Relaxed structures from a DFT study of these cases:
- (cyclopentadienyl)tris(dimethylamido)hafnium adsorbed on a full inhibitor layer of diethyl sulfide (bound by Et2S → C4H9S* + ½ H2; 2.7 per nm²) on bare Cu(111)
- the reaction HfCp(NMe2)3 → C11H22HfN3* + H* (by C-H scission; HfCp(NMe2)3 = (cyclopentadienyl)tris(dimethylamido)hafnium) at a full inhibitor layer of diethyl sulfide (bound by Et2S → C4H9S* + ½ H2; 2.7 per nm²) on bare Cu(111)
- the reaction [C4H9S]* + HfCp(NMe2)3 → NMe2* + [C4H9S]Hf(C5H5)(NMe2)2* (HfCp(NMe2)3 = (cyclopentadienyl)tris(dimethylamido)hafnium) at a full inhibitor layer of diethyl sulfide (bound by Et2S → C4H9S* + ½ H2; 2.7 per nm²) on bare Cu(111)
- the reaction HfCp(NMe2)3 → Hf(C5H5)(NMe2)2* + NMe2* (HfCp(NMe2)3 = (cyclopentadienyl)tris(dimethylamido)hafnium) at a full inhibitor layer of diethyl sulfide (bound by Et2S → C4H9S* + ½ H2; 2.7 per nm²) on bare Cu(111)
- (cyclopentadienyl)tris(dimethylamido)hafnium adsorbed on a full inhibitor layer of diethyl sulfide (bound by Et2S → C4H9S* + ½ H2; 2.7 per nm²), less one molecule per cell, on bare Cu(111)
- the reaction HfCp(NMe2)3 → C11H22HfN3* + H* (by C-H scission; HfCp(NMe2)3 = (cyclopentadienyl)tris(dimethylamido)hafnium) at a full inhibitor layer of diethyl sulfide (bound by Et2S → C4H9S* + ½ H2; 2.7 per nm²), less one molecule per cell, on bare Cu(111)
- the reaction HfCp(NMe2)3 → Hf(C5H5)(NMe2)2* + NMe2* (HfCp(NMe2)3 = (cyclopentadienyl)tris(dimethylamido)hafnium) at a full inhibitor layer of diethyl sulfide (bound by Et2S → C4H9S* + ½ H2; 2.7 per nm²), less one molecule per cell, on bare Cu(111)
- the reaction [C4H9S]* + HfCp(NMe2)3 → NMe2* + [C4H9S]Hf(C5H5)(NMe2)2* (HfCp(NMe2)3 = (cyclopentadienyl)tris(dimethylamido)hafnium) at a full inhibitor layer of diethyl sulfide (bound by Et2S → C4H9S* + ½ H2; 2.7 per nm²), less one molecule per cell, on bare Cu(111)

They can include metastable forms and reference structures, such as a clean host or a free molecule. Learned potentials proposed many of the starting structures, and made any amorphous part.

A slab (C23Cu108H50HfN3S3), relaxed in r2SCAN+rVV10 with the first 54 atoms held:
188
Lattice="13.0813 0 0 -6.5407 11.3288 0 0 0 27.5" pbc="T T F"
Cu 2.907 0 6
Cu 7.267 0 6
Cu 11.628 0 6
Cu 0.727 1.259 6
Cu 5.087 1.259 6
Cu 9.448 1.259 6
Cu -1.454 2.518 6
Cu 2.907 2.518 6
Cu 7.267 2.518 6
Cu 0.727 3.776 6
Cu 5.087 3.776 6
Cu 9.448 3.776 6
Cu -1.454 5.035 6
Cu 2.907 5.035 6
Cu 7.267 5.035 6
Cu -3.634 6.294 6
Cu 0.727 6.294 6
Cu 5.087 6.294 6
Cu -1.454 7.553 6
Cu 2.907 7.553 6
Cu 7.267 7.553 6
Cu -3.634 8.811 6
Cu 0.727 8.811 6
Cu 5.087 8.811 6
Cu -5.814 10.07 6
Cu -1.453 10.07 6
Cu 2.907 10.07 6
Cu 1.454 0 8.055
Cu 5.814 0 8.055
Cu 10.174 0 8.055
Cu -0.727 1.259 8.055
Cu 3.634 1.259 8.055
Cu 7.994 1.259 8.055
Cu 1.454 2.518 8.055
Cu 5.814 2.518 8.055
Cu 10.174 2.518 8.055
Cu -0.727 3.776 8.055
Cu 3.634 3.776 8.055
Cu 7.994 3.776 8.055
Cu -2.907 5.035 8.055
Cu 1.454 5.035 8.055
Cu 5.814 5.035 8.055
Cu -0.727 6.294 8.055
Cu 3.634 6.294 8.055
Cu 7.994 6.294 8.055
Cu -2.907 7.553 8.055
Cu 1.454 7.553 8.055
Cu 5.814 7.553 8.055
Cu -5.087 8.811 8.055
Cu -0.727 8.811 8.055
Cu 3.634 8.811 8.055
Cu -2.907 10.07 8.055
Cu 1.454 10.07 8.055
Cu 5.814 10.07 8.055
Cu 10.891 1.242 10.083
Cu 2.182 1.261 10.117
Cu 6.519 1.253 10.077
Cu 0.002 2.519 10.101
Cu 4.321 2.503 10.115
Cu 8.716 2.51 10.097
Cu 2.178 3.745 10.105
Cu 6.54 3.78 10.103
Cu 10.873 3.751 10.103
Cu -0.006 5.015 10.07
Cu 4.334 5.02 10.096
Cu 8.716 4.997 10.137
Cu -2.193 6.285 10.111
Cu 2.19 6.305 10.101
Cu 6.545 6.274 10.088
Cu -4.351 7.537 10.102
Cu -0.021 7.526 10.127
Cu 4.35 7.541 10.088
Cu -2.18 8.809 10.137
Cu 2.189 8.788 10.13
Cu 6.524 8.802 10.079
Cu -4.36 10.056 10.107
Cu -0.014 10.058 10.093
Cu 4.335 10.053 10.119
Cu -2.179 11.306 10.114
Cu 2.169 11.304 10.098
Cu 6.54 11.323 10.084
Cu 7.252 0.039 12.091
Cu 0.72 1.236 12.124
Cu 9.463 1.243 12.109
Cu 5.074 1.284 12.123
Cu 7.235 2.493 12.095
Cu 11.655 2.466 12.115
Cu 5.064 3.76 12.11
Cu -1.463 4.986 12.079
Cu 2.908 4.993 12.13
Cu 0.728 6.279 12.136
Cu 5.079 6.256 12.09
Cu 9.425 6.274 12.134
Cu 7.232 7.569 12.079
Cu 0.722 8.787 12.084
Cu 5.108 8.8 12.119
Cu 7.247 10.068 12.128
Cu -3.655 11.318 12.122
Cu 5.093 11.318 12.126
Cu 9.485 3.674 12.247
Cu 0.712 3.754 12.162
Cu 7.202 5.035 12.189
Cu -1.461 7.473 12.192
Cu 2.978 7.507 12.247
Cu -3.687 8.815 12.164
Cu -1.426 10.131 12.22
Cu 2.874 10.123 12.192
Cu 2.881 2.456 12.433
H 1.474 5.082 13.031
S 8.345 5.322 14.146
C 3.6 7.993 14.145
H 0.339 3.241 14.211
C 9.084 3.699 14.234
S -2.247 8.295 14.179
H 4.608 8.432 14.229
C -1.224 9.758 14.185
S 2.442 9.351 14.298
H -0.202 9.446 14.413
H 8.286 2.984 14.458
H 3.277 3.643 14.522
C 2.961 2.593 14.577
H -5.436 9.991 14.636
H 8.237 0.723 14.844
H 3.79 1.922 14.781
H -0.299 6.124 14.818
H 5.417 0.405 15.01
H 5.743 4.22 14.994
H -2.053 4.292 14.982
H 4.138 6.098 14.997
H -2.758 11.046 15.004
H 0.239 0.129 15.1
H 2.423 6.462 15.129
H 10.669 2.58 15.154
C 0.82 3.367 15.216
C 10.231 3.582 15.218
H 1.218 4.388 15.246
C 3.42 6.902 15.189
C -1.7 10.814 15.157
H 3.98 10.98 15.177
H 6.718 6.539 15.346
N 1.854 2.381 15.388
C -5.962 10.483 15.474
C 7.257 5.627 15.619
C 3.057 10.539 15.564
H -2.625 6.529 15.704
C -0.46 6.755 15.698
C -1.865 7.314 15.697
H 0.286 7.552 15.673
H 6.224 9.881 15.696
C 8.521 0.255 15.793
C 6.325 4.465 15.889
H 0.026 3.256 15.951
H 6.881 3.572 16.185
H 3.58 7.265 16.214
H -1.569 10.5 16.2
H 1.086 11.139 16.232
H 9.916 3.747 16.26
H -4.217 8.735 16.324
H 8.88 1.042 16.46
H 7.906 5.848 16.471
H -2.049 7.982 16.542
H 3.276 9.967 16.469
H -0.289 6.151 16.595
N -5.104 10.613 16.643
H 5.632 4.712 16.698
H 4.818 1.862 16.937
C -4.713 9.309 17.119
Hf 1.693 1.224 17.151
H 7.489 8.725 17.434
H 10.887 1.116 17.56
H 5.498 11.098 17.63
C 4.118 1.709 17.745
N -0.178 1.67 17.834
H -1.378 3.408 17.895
C 11.805 0.75 18.043
H -4.039 9.384 17.973
H 3.304 3.756 18.081
H -2.286 10.853 18.124
H 0.331 3.676 18.243
C 3.316 2.709 18.349
C 3.817 0.478 18.367
C -0.494 2.971 18.385
H 11.577 0.626 19.113
C 2.526 2.091 19.348
C 2.83 0.709 19.352
H -0.71 2.919 19.464
H 1.805 2.581 19.983
H -4.162 11.292 19.99

A slab (C23Cu108H50HfN3S3), relaxed in r2SCAN+rVV10 with the first 54 atoms held:
188
Lattice="13.0813 0 0 -6.5407 11.3288 0 0 0 27.5" pbc="T T F"
Cu 2.907 0 6
Cu 7.267 0 6
Cu 11.628 0 6
Cu 0.727 1.259 6
Cu 5.087 1.259 6
Cu 9.448 1.259 6
Cu -1.454 2.518 6
Cu 2.907 2.518 6
Cu 7.267 2.518 6
Cu 0.727 3.776 6
Cu 5.087 3.776 6
Cu 9.448 3.776 6
Cu -1.454 5.035 6
Cu 2.907 5.035 6
Cu 7.267 5.035 6
Cu -3.634 6.294 6
Cu 0.727 6.294 6
Cu 5.087 6.294 6
Cu -1.454 7.553 6
Cu 2.907 7.553 6
Cu 7.267 7.553 6
Cu -3.634 8.811 6
Cu 0.727 8.811 6
Cu 5.087 8.811 6
Cu -5.814 10.07 6
Cu -1.453 10.07 6
Cu 2.907 10.07 6
Cu 1.454 0 8.055
Cu 5.814 0 8.055
Cu 10.174 0 8.055
Cu -0.727 1.259 8.055
Cu 3.634 1.259 8.055
Cu 7.994 1.259 8.055
Cu 1.454 2.518 8.055
Cu 5.814 2.518 8.055
Cu 10.174 2.518 8.055
Cu -0.727 3.776 8.055
Cu 3.634 3.776 8.055
Cu 7.994 3.776 8.055
Cu -2.907 5.035 8.055
Cu 1.454 5.035 8.055
Cu 5.814 5.035 8.055
Cu -0.727 6.294 8.055
Cu 3.634 6.294 8.055
Cu 7.994 6.294 8.055
Cu -2.907 7.553 8.055
Cu 1.454 7.553 8.055
Cu 5.814 7.553 8.055
Cu -5.087 8.811 8.055
Cu -0.727 8.811 8.055
Cu 3.634 8.811 8.055
Cu -2.907 10.07 8.055
Cu 1.454 10.07 8.055
Cu 5.814 10.07 8.055
Cu 0.003 0.007 10.097
Cu 2.162 1.242 10.092
Cu 10.905 1.246 10.082
Cu 6.526 1.256 10.086
Cu 4.334 2.506 10.077
Cu 8.688 2.514 10.125
Cu 10.876 3.738 10.097
Cu 2.145 3.757 10.12
Cu 6.547 3.756 10.127
Cu 0.008 4.996 10.113
Cu 4.362 5.027 10.058
Cu 8.704 5.01 10.098
Cu -2.183 6.286 10.083
Cu 2.167 6.288 10.081
Cu 6.55 6.276 10.097
Cu -0.015 7.506 10.124
Cu -4.363 7.56 10.09
Cu 4.36 7.566 10.1
Cu -2.182 8.803 10.136
Cu 2.178 8.813 10.087
Cu 6.507 8.819 10.113
Cu -4.361 10.048 10.124
Cu -0.021 10.058 10.067
Cu -2.193 11.299 10.111
Cu 2.18 11.302 10.1
Cu 0.018 2.524 10.163
Cu 4.354 10.051 10.154
Cu -1.504 4.987 12.045
Cu 2.961 5.009 12.042
Cu 2.864 0.01 12.147
Cu 11.657 0.025 12.122
Cu 9.467 1.247 12.081
Cu 5.027 1.271 12.082
Cu 2.872 2.49 12.143
Cu 5.044 3.76 12.085
Cu 5.075 6.278 12.074
Cu 9.423 6.294 12.063
Cu 2.882 7.531 12.079
Cu 7.264 7.563 12.09
Cu 0.701 8.786 12.05
Cu -5.826 10.101 12.129
Cu 0.719 11.315 12.065
Cu 7.194 2.416 12.223
Cu 11.641 2.493 12.152
Cu 9.467 3.758 12.186
Cu 7.219 5.078 12.189
Cu 0.732 6.252 12.163
Cu -1.469 7.476 12.171
Cu -3.673 8.811 12.206
Cu -1.414 10.118 12.183
Cu 2.867 10.11 12.214
Cu 0.729 1.268 12.279
Cu 5.104 8.793 12.276
Cu 0.72 3.727 12.478
N 0.842 5.205 13.854
S 8.085 4.146 14.082
H 2.954 5.139 14.106
C 7.192 2.62 14.24
S -2.23 8.419 14.157
S 2.949 8.967 14.23
C -1.172 9.848 14.176
H -1.235 5.213 14.281
C 4.723 8.741 14.265
H -0.165 9.521 14.444
H 7.062 9.905 14.398
H 10.897 0.33 14.497
H 5.324 0.624 14.622
H 3.276 2.018 14.636
H 6.185 2.842 14.606
H 10.962 2.995 14.627
C 2.043 5.441 14.646
H 4.699 6.608 14.637
H 8.905 1.392 14.675
C -0.276 5.507 14.73
H 5.148 9.653 14.677
H 6.272 7.362 14.816
H 2.156 6.503 14.899
H -0.32 6.581 14.933
H -2.744 11.13 14.889
H 7.365 0.639 15.049
C 5.204 7.506 15.007
H -4.578 9.144 15.018
C -1.662 11.024 14.99
Hf 0.675 1.464 15.112
C 7.909 1.584 15.076
C 11.336 0.904 15.304
C -5.405 9.805 15.301
C 11.375 2.322 15.367
H 8.331 6.065 15.447
H 3.747 3.503 15.452
C 3.291 2.517 15.617
H 2.001 4.857 15.569
H -0.163 4.987 15.691
C 8.163 5.021 15.72
H -2.402 6.581 15.695
H 1.3 9.815 15.701
N -4.923 11.089 15.747
H 6.014 5.13 15.919
C -2.409 7.658 15.867
C 2.368 9.646 15.856
H 2.841 10.62 15.989
H 8.025 1.874 16.132
H 5.06 7.551 16.095
H 7.076 9.296 16.074
H -1.423 10.951 16.06
N 1.954 2.63 16.177
H -3.398 7.939 16.233
H 3.957 1.939 16.274
H 9.039 4.648 16.257
H -0.326 7.964 16.416
C 11.946 0.394 16.471
C 6.883 4.835 16.508
C -1.057 2.675 16.564
H 5.539 10.68 16.717
H 6.751 3.795 16.81
C -1.325 8.084 16.837
H -0.872 3.678 16.91
H 2.242 7.723 16.86
C 2.615 8.733 17.042
H -3.518 10.172 17.018
C -4.304 10.939 17.044
H -1.441 9.126 17.133
C -0.685 1.488 17.24
H 3.677 8.664 17.276
H 2.687 0.542 17.383
H 2.569 4.211 17.43
H 6.907 5.449 17.413
C 2.023 3.257 17.476
H -1.379 7.471 17.741
H -5.037 10.616 17.805
H 1.034 3.458 17.882
H 2.106 9.132 17.924
H -0.149 1.425 18.175
H 2.566 2.625 18.197

A slab (C23Cu108H50HfN3S3), relaxed in r2SCAN+rVV10 with the first 54 atoms held:
188
Lattice="13.0813 0 0 -6.5407 11.3288 0 0 0 27.5" pbc="T T F"
Cu 2.907 0 6
Cu 7.267 0 6
Cu 11.628 0 6
Cu 0.727 1.259 6
Cu 5.087 1.259 6
Cu 9.448 1.259 6
Cu -1.454 2.518 6
Cu 2.907 2.518 6
Cu 7.267 2.518 6
Cu 0.727 3.776 6
Cu 5.087 3.776 6
Cu 9.448 3.776 6
Cu -1.454 5.035 6
Cu 2.907 5.035 6
Cu 7.267 5.035 6
Cu -3.634 6.294 6
Cu 0.727 6.294 6
Cu 5.087 6.294 6
Cu -1.454 7.553 6
Cu 2.907 7.553 6
Cu 7.267 7.553 6
Cu -3.634 8.811 6
Cu 0.727 8.811 6
Cu 5.087 8.811 6
Cu -5.814 10.07 6
Cu -1.453 10.07 6
Cu 2.907 10.07 6
Cu 1.454 0 8.055
Cu 5.814 0 8.055
Cu 10.174 0 8.055
Cu -0.727 1.259 8.055
Cu 3.634 1.259 8.055
Cu 7.994 1.259 8.055
Cu 1.454 2.518 8.055
Cu 5.814 2.518 8.055
Cu 10.174 2.518 8.055
Cu -0.727 3.776 8.055
Cu 3.634 3.776 8.055
Cu 7.994 3.776 8.055
Cu -2.907 5.035 8.055
Cu 1.454 5.035 8.055
Cu 5.814 5.035 8.055
Cu -0.727 6.294 8.055
Cu 3.634 6.294 8.055
Cu 7.994 6.294 8.055
Cu -2.907 7.553 8.055
Cu 1.454 7.553 8.055
Cu 5.814 7.553 8.055
Cu -5.087 8.811 8.055
Cu -0.727 8.811 8.055
Cu 3.634 8.811 8.055
Cu -2.907 10.07 8.055
Cu 1.454 10.07 8.055
Cu 5.814 10.07 8.055
Cu 0.002 0.007 10.096
Cu 2.161 1.24 10.093
Cu 10.905 1.245 10.081
Cu 6.526 1.256 10.086
Cu 4.334 2.506 10.077
Cu 8.688 2.513 10.125
Cu 10.875 3.737 10.097
Cu 2.144 3.757 10.119
Cu 6.547 3.756 10.128
Cu 0.007 4.996 10.112
Cu 4.362 5.027 10.058
Cu 8.704 5.01 10.098
Cu -2.184 6.286 10.082
Cu 2.167 6.288 10.08
Cu 6.55 6.275 10.097
Cu -0.016 7.506 10.122
Cu -4.364 7.56 10.09
Cu 4.36 7.565 10.1
Cu -2.183 8.803 10.136
Cu 2.177 8.812 10.087
Cu 6.507 8.818 10.113
Cu -4.362 10.048 10.124
Cu -0.022 10.058 10.067
Cu -2.194 11.298 10.111
Cu 2.18 11.301 10.099
Cu 0.019 2.524 10.163
Cu 4.353 10.051 10.154
Cu -1.507 4.987 12.045
Cu 2.961 5.009 12.042
Cu 0.701 8.787 12.049
Cu 11.656 0.024 12.122
Cu 9.466 1.246 12.08
Cu 5.026 1.271 12.081
Cu 2.872 2.489 12.142
Cu 11.639 2.492 12.149
Cu 5.044 3.759 12.086
Cu 5.075 6.278 12.074
Cu 9.421 6.295 12.063
Cu 2.882 7.531 12.08
Cu 7.263 7.564 12.09
Cu -5.827 10.1 12.13
Cu 0.718 11.315 12.063
Cu 2.862 0.01 12.151
Cu 7.194 2.416 12.224
Cu 9.466 3.757 12.185
Cu 7.219 5.078 12.19
Cu 0.731 6.256 12.161
Cu -1.47 7.476 12.169
Cu -3.673 8.81 12.207
Cu -1.414 10.118 12.183
Cu 2.866 10.109 12.215
Cu 0.728 1.266 12.282
Cu 5.104 8.793 12.275
Cu 0.721 3.73 12.461
N 0.839 5.204 13.845
S 8.085 4.148 14.083
H 2.95 5.146 14.106
C 7.195 2.621 14.242
S -2.225 8.418 14.158
S 2.952 8.962 14.23
C -1.167 9.847 14.177
H -1.241 5.204 14.26
C 4.726 8.735 14.264
H -0.159 9.519 14.44
H 7.066 9.892 14.407
H 10.9 0.323 14.492
H 5.331 0.622 14.625
H 3.279 2.006 14.636
H 6.188 2.84 14.609
H 10.976 2.987 14.627
C 2.035 5.437 14.645
H 4.705 6.6 14.619
H 8.911 1.397 14.673
C -0.284 5.491 14.719
H 5.151 9.646 14.681
H 6.274 7.357 14.816
H 2.142 6.496 14.912
H -0.331 6.561 14.939
H -2.737 11.128 14.893
C 5.205 7.496 15.001
H -4.576 9.126 15.025
C -1.655 11.023 14.992
H 7.375 0.64 15.053
Hf 0.682 1.445 15.116
C 7.916 1.587 15.078
C 11.341 0.894 15.301
C -5.4 9.791 15.309
C 11.384 2.311 15.368
H 3.744 3.496 15.444
H 8.31 6.074 15.444
C 3.294 2.508 15.614
H 1.991 4.841 15.56
H -0.178 4.956 15.672
C 8.151 5.029 15.719
H -2.4 6.58 15.695
H 1.301 9.796 15.707
N -4.914 11.073 15.753
H 6.001 5.11 15.91
C -2.401 7.657 15.868
C 2.372 9.64 15.856
H 2.834 10.619 15.983
H 8.035 1.879 16.132
H 5.052 7.531 16.087
H 7.08 9.284 16.083
H -1.416 10.947 16.062
N 1.957 2.617 16.178
H -3.386 7.942 16.24
H 3.965 1.937 16.272
H 9.029 4.665 16.26
H -0.314 7.952 16.408
C 11.948 0.379 16.468
C 6.872 4.833 16.505
C -1.049 2.659 16.567
H 5.536 10.664 16.712
H 6.753 3.795 16.818
C -1.31 8.077 16.834
H -0.859 3.66 16.915
H 2.273 7.719 16.868
C 2.635 8.734 17.044
H -3.506 10.159 17.023
C -4.292 10.925 17.05
H -1.419 9.12 17.129
C -0.681 1.469 17.24
H 3.699 8.679 17.273
H 2.698 0.528 17.388
H 2.559 4.209 17.424
H 6.883 5.458 17.403
C 2.029 3.247 17.475
H -1.363 7.465 17.738
H -5.024 10.601 17.811
H 1.041 3.432 17.891
H 2.126 9.129 17.927
H -0.147 1.401 18.176
H 2.589 2.623 18.191

A slab (C12Cu108H27S3), relaxed in r2SCAN+rVV10 with the first 54 atoms held:
150
Lattice="13.0813 0 0 -6.5407 11.3288 0 0 0 25" pbc="T T F"
Cu 2.907 0 6
Cu 7.267 0 6
Cu 11.628 0 6
Cu 0.727 1.259 6
Cu 5.087 1.259 6
Cu 9.448 1.259 6
Cu -1.454 2.518 6
Cu 2.907 2.518 6
Cu 7.267 2.518 6
Cu 0.727 3.776 6
Cu 5.087 3.776 6
Cu 9.448 3.776 6
Cu -1.454 5.035 6
Cu 2.907 5.035 6
Cu 7.267 5.035 6
Cu -3.634 6.294 6
Cu 0.727 6.294 6
Cu 5.087 6.294 6
Cu -1.454 7.553 6
Cu 2.907 7.553 6
Cu 7.267 7.553 6
Cu -3.634 8.811 6
Cu 0.727 8.811 6
Cu 5.087 8.811 6
Cu -5.814 10.07 6
Cu -1.453 10.07 6
Cu 2.907 10.07 6
Cu 1.454 0 8.056
Cu 5.814 0 8.056
Cu 10.174 0 8.056
Cu -0.727 1.259 8.056
Cu 3.634 1.259 8.056
Cu 7.994 1.259 8.056
Cu 1.454 2.518 8.056
Cu 5.814 2.518 8.056
Cu 10.174 2.518 8.056
Cu -0.727 3.776 8.056
Cu 3.634 3.776 8.056
Cu 7.994 3.776 8.056
Cu -2.907 5.035 8.056
Cu 1.454 5.035 8.056
Cu 5.814 5.035 8.056
Cu -0.727 6.294 8.056
Cu 3.634 6.294 8.056
Cu 7.994 6.294 8.056
Cu -2.907 7.553 8.056
Cu 1.454 7.553 8.056
Cu 5.814 7.553 8.056
Cu -5.087 8.811 8.056
Cu -0.727 8.811 8.056
Cu 3.634 8.811 8.056
Cu -2.907 10.07 8.056
Cu 1.454 10.07 8.056
Cu 5.814 10.07 8.056
Cu 2.182 1.232 10.103
Cu 6.542 1.26 10.106
Cu 10.891 1.251 10.082
Cu -0.005 2.507 10.08
Cu 4.352 2.496 10.086
Cu 8.701 2.518 10.118
Cu 2.167 3.762 10.081
Cu 6.532 3.764 10.1
Cu 10.883 3.767 10.102
Cu -0.008 5.024 10.084
Cu 4.345 5.028 10.081
Cu 8.714 4.995 10.135
Cu -2.187 6.28 10.089
Cu 2.169 6.283 10.085
Cu 6.535 6.266 10.097
Cu -0.005 7.542 10.086
Cu 4.357 7.555 10.097
Cu 8.716 7.553 10.099
Cu -2.206 8.797 10.119
Cu 2.181 8.819 10.122
Cu 6.52 8.804 10.121
Cu 4.351 10.037 10.145
Cu -0.008 10.062 10.081
Cu -2.203 11.311 10.101
Cu 2.189 11.307 10.127
Cu 6.544 11.297 10.107
Cu -4.361 10.064 10.157
Cu 11.627 0.021 12.101
Cu 9.454 1.248 12.107
Cu 0.708 1.269 12.105
Cu 5.075 1.256 12.114
Cu -1.414 2.503 12.117
Cu 2.885 2.55 12.115
Cu 0.721 3.774 12.127
Cu 5.015 3.77 12.102
Cu -1.421 5.038 12.122
Cu 2.873 5.026 12.132
Cu 5.049 6.246 12.104
Cu -3.613 6.257 12.107
Cu 0.714 6.279 12.131
Cu -1.442 7.524 12.138
Cu 2.862 7.506 12.098
Cu 7.264 7.486 12.085
Cu 0.693 8.795 12.117
Cu -1.435 10.052 12.108
Cu 0.698 11.323 12.121
Cu 2.94 0.09 12.236
Cu 7.193 2.496 12.177
Cu 9.55 3.731 12.231
Cu 7.24 5.034 12.177
Cu -3.607 8.743 12.209
Cu 5.079 8.714 12.249
Cu 7.21 10.052 12.178
Cu 2.878 10.1 12.25
S 7.584 3.649 14.144
S -4.521 9.68 14.076
C 9.309 3.181 14.172
H 9.332 2.097 14.341
C 4.898 8.751 14.253
C -3.677 11.239 14.252
S 3.223 9.393 14.384
H 5.586 9.559 14.519
H 11.147 0.697 14.696
H 1.084 1.068 14.692
H 4.746 3.096 14.708
H -2.677 11.043 14.652
H 4.383 6.739 14.872
H 8.448 6.803 14.866
H 6.103 7.093 14.922
H 2.596 1.895 15.046
H 10.174 4.987 15.001
C 2.098 0.923 15.083
H -1.883 3.566 15.101
C 5.112 7.516 15.113
C 10.165 3.913 15.19
H -3.032 7.388 15.314
H 6.78 1.789 15.43
H 2.292 11.244 15.482
C 6.712 2.87 15.577
C 5.277 3.348 15.633
C -4.083 7.385 15.612
C 10.963 0.278 15.692
C -4.617 8.796 15.713
C 3.213 10.694 15.692
H 5.222 4.43 15.766
H 7.423 8.825 16.037
H 5.326 11.08 16.005
H 2.015 0.627 16.138
H 9.838 3.742 16.225
H 5.035 7.731 16.189
H 10.805 1.109 16.384
H -4.021 9.42 16.383
H 4.75 2.869 16.462
H 7.278 3.158 16.466
H 8.905 6.871 16.573
H 3.093 10.182 16.65
